Relaxed structures: Na(110) on MgO(001) (rock salt structure)

The metal film is strained to fit the substrate, and the learned potential PET-MAD placed it. DFT then relaxed the substrate's upper half and the film's two nearest planes, with the rest of the film rigid.

The strained film alone (28 Na atoms), relaxed in r2SCAN+rVV10:
28
Lattice="-5.9329 0 0 -2.9665 -14.8323 0 0 0 29.3118" pbc="T T F"
Na -2.99 -12.948 14.891
Na -5.955 -10.834 14.888
Na -2.989 -8.706 14.871
Na -5.955 -6.581 14.883
Na -2.988 -4.474 14.882
Na -5.955 -2.367 14.89
Na -2.989 -0.243 14.874
Na -6.004 -12.954 17.809
Na -3.037 -10.827 17.809
Na -6.004 -8.71 17.813
Na -3.038 -6.594 17.803
Na -6.005 -4.476 17.816
Na -3.038 -2.358 17.805
Na -0.07 -0.237 17.814
Na -3.081 -12.951 20.866
Na -6.048 -10.832 20.866
Na -3.081 -8.713 20.866
Na -6.048 -6.594 20.866
Na -3.081 -4.475 20.866
Na -6.048 -2.356 20.866
Na -3.081 -0.237 20.866
Na -6.048 -12.951 23.842
Na -3.081 -10.832 23.842
Na -6.048 -8.713 23.842
Na -3.081 -6.594 23.842
Na -6.048 -4.475 23.842
Na -3.081 -2.356 23.842
Na -0.115 -0.237 23.842

The substrate's slab alone (40 Mg and 40 O atoms), relaxed in r2SCAN+rVV10:
80
Lattice="-5.9329 0 0 -2.9665 -14.8323 0 0 0 29.3118" pbc="T T F"
O -7.416 -13.349 5.5
O -4.45 -13.349 5.5
Mg -5.933 -11.866 5.54
Mg -2.966 -11.866 5.54
O -7.416 -10.383 5.5
O -4.45 -10.383 5.5
Mg -5.933 -8.899 5.54
Mg -2.966 -8.899 5.54
O -4.45 -7.416 5.5
O -1.483 -7.416 5.5
Mg -5.933 -5.933 5.54
Mg -2.966 -5.933 5.54
O -4.45 -4.45 5.5
O -1.483 -4.45 5.5
Mg -5.933 -2.967 5.54
Mg -2.966 -2.967 5.54
O -4.45 -1.483 5.5
O -1.483 -1.483 5.5
Mg -2.967 0 5.54
Mg 0 0 5.54
Mg -7.416 -13.349 7.622
Mg -4.45 -13.349 7.622
O -5.933 -11.866 7.622
O -2.966 -11.866 7.622
Mg -7.416 -10.383 7.622
Mg -4.45 -10.383 7.622
O -5.933 -8.899 7.622
O -2.966 -8.899 7.622
Mg -4.45 -7.416 7.622
Mg -1.483 -7.416 7.622
O -5.933 -5.933 7.622
O -2.966 -5.933 7.622
Mg -4.45 -4.45 7.622
Mg -1.483 -4.45 7.622
O -5.933 -2.966 7.622
O -2.966 -2.966 7.622
Mg -4.45 -1.483 7.622
Mg -1.483 -1.483 7.622
O -2.966 0 7.622
O 0 0 7.622
O -7.416 -13.349 9.72
O -4.45 -13.349 9.72
Mg -5.933 -11.866 9.72
Mg -2.966 -11.866 9.72
O -7.416 -10.383 9.72
O -4.45 -10.383 9.72
Mg -5.933 -8.899 9.72
Mg -2.966 -8.899 9.72
O -4.45 -7.416 9.72
O -1.483 -7.416 9.72
Mg -5.933 -5.933 9.72
Mg -2.966 -5.933 9.72
O -4.45 -4.45 9.72
O -1.483 -4.45 9.72
Mg -5.933 -2.966 9.72
Mg -2.966 -2.966 9.72
O -4.45 -1.483 9.72
O -1.483 -1.483 9.72
Mg -2.966 0 9.72
Mg 0 0 9.72
Mg -7.416 -13.349 11.801
Mg -4.45 -13.349 11.801
O -5.933 -11.866 11.841
O -2.967 -11.866 11.841
Mg -7.416 -10.383 11.801
Mg -4.45 -10.383 11.801
O -5.933 -8.899 11.841
O -2.967 -8.899 11.841
Mg -4.45 -7.416 11.801
Mg -1.483 -7.416 11.801
O -5.933 -5.933 11.841
O -2.967 -5.933 11.841
Mg -4.45 -4.45 11.801
Mg -1.483 -4.45 11.801
O -5.933 -2.966 11.841
O -2.967 -2.966 11.841
Mg -4.45 -1.483 11.801
Mg -1.483 -1.483 11.801
O -2.967 0 11.841
O 0 0 11.841

The strained film alone (28 Na atoms), relaxed in r2SCAN+rVV10:
28
Lattice="-5.9329 0 0 -2.9665 -14.8323 0 0 0 29.3118" pbc="T T F"
Na -3.259 -12.959 14.116
Na -6.225 -10.84 14.116
Na -3.259 -8.721 14.116
Na -6.225 -6.602 14.116
Na -3.259 -4.483 14.116
Na -6.225 -2.364 14.116
Na -3.259 -0.245 14.116
Na -6.225 -12.959 17.092
Na -3.259 -10.84 17.092
Na -6.225 -8.721 17.092
Na -3.259 -6.602 17.092
Na -6.225 -4.483 17.092
Na -3.259 -2.364 17.092
Na -0.292 -0.245 17.092
Na -3.259 -12.959 20.068
Na -6.225 -10.84 20.068
Na -3.259 -8.721 20.068
Na -6.225 -6.602 20.068
Na -3.259 -4.483 20.068
Na -6.225 -2.364 20.068
Na -3.259 -0.245 20.068
Na -6.225 -12.959 23.045
Na -3.259 -10.84 23.045
Na -6.225 -8.721 23.045
Na -3.259 -6.602 23.045
Na -6.225 -4.483 23.045
Na -3.259 -2.364 23.045
Na -0.292 -0.245 23.045
